Relaxed structures: Im-3m Na(110) on Im-3m Fe(110)

4 cells of Na(110) on 9 of Fe(110), with [1-11] along [1-1-1]; the film is strained by +2.4% and +2.4% in the plane and −1.8% along its normal. The learned potential PET-MAD placed the film on the substrate, for up to three pairs of terminations. DFT then relaxed up to 6 Å on each side of the interface, with the rest of the substrate held and the rest of the film rigid, and the same atoms of each slab alone.

The interface (Fe54Na16), relaxed in r2SCAN+rVV10:
70
Lattice="7.4174 0 0 -2.4725 6.9932 0 0 0 35.84" pbc="T T F"
Fe 0.824 1.165 7.056
Fe 3.297 1.165 7.056
Fe 5.769 1.165 7.056
Fe 0 3.497 7.056
Fe 2.473 3.497 7.056
Fe 4.945 3.497 7.056
Fe -0.824 5.828 7.056
Fe 1.648 5.828 7.056
Fe 4.121 5.828 7.056
Fe 0 0 9.075
Fe 2.473 0 9.075
Fe 4.945 0 9.075
Fe -0.824 2.331 9.075
Fe 1.648 2.331 9.075
Fe 4.121 2.331 9.075
Fe -1.648 4.662 9.075
Fe 0.824 4.662 9.075
Fe 3.297 4.662 9.075
Fe 0.824 1.165 11.093
Fe 3.297 1.165 11.093
Fe 5.769 1.165 11.093
Fe 0 3.497 11.093
Fe 2.473 3.497 11.093
Fe 4.945 3.497 11.093
Fe -0.824 5.828 11.093
Fe 1.648 5.828 11.093
Fe 4.121 5.828 11.093
Fe -0.822 2.334 13.099
Fe 1.65 2.332 13.108
Fe 4.119 2.332 13.102
Fe -1.648 4.664 13.108
Fe 0.824 4.662 13.11
Fe 3.296 4.66 13.108
Fe -2.471 6.992 13.102
Fe -0.002 6.992 13.108
Fe 2.47 6.99 13.098
Fe 0.828 1.168 15.116
Fe 3.292 1.164 15.117
Fe 5.769 1.166 15.088
Fe 0.005 3.503 15.12
Fe 2.47 3.498 15.132
Fe 4.945 3.501 15.118
Fe -0.822 5.826 15.132
Fe 1.643 5.821 15.119
Fe 4.12 5.823 15.116
Fe 4.953 0.011 17.072
Fe 7.411 0.004 17.108
Fe 4.125 2.327 17.113
Fe 6.584 2.319 17.075
Fe 2.48 0.004 17.162
Fe 1.639 2.326 17.163
Fe 0.824 4.662 17.19
Fe 3.298 4.672 17.162
Fe 5.767 4.653 17.163
Na -0.414 2.951 19.795
Na 3.256 2.956 19.808
Na -1.636 6.413 19.806
Na 2.036 6.419 19.795
Na 1.908 1.276 22.941
Na 5.617 1.284 22.947
Na 0.681 4.774 22.944
Na 4.386 4.783 22.942
Na -0.588 3.049 25.804
Na 3.121 3.049 25.804
Na -1.824 6.545 25.804
Na 1.884 6.545 25.804
Na 1.885 1.304 28.706
Na 5.593 1.304 28.706
Na 0.648 4.801 28.706
Na 4.357 4.801 28.706

The strained slab of Im-3m Na(110) alone (Na16), relaxed in r2SCAN+rVV10:
16
Lattice="7.4174 0 0 -2.4725 6.9932 0 0 0 22.4" pbc="T T F"
Na -0.585 3.052 7.043
Na 3.124 3.055 7.045
Na -1.827 6.546 7.043
Na 1.882 6.55 7.042
Na 1.877 1.306 9.725
Na 5.585 1.31 9.725
Na 0.646 4.803 9.726
Na 4.353 4.807 9.729
Na -0.596 3.061 12.633
Na 3.113 3.061 12.633
Na -1.832 6.558 12.633
Na 1.877 6.558 12.633
Na 1.877 1.317 15.534
Na 5.586 1.317 15.534
Na 0.641 4.814 15.534
Na 4.349 4.814 15.534
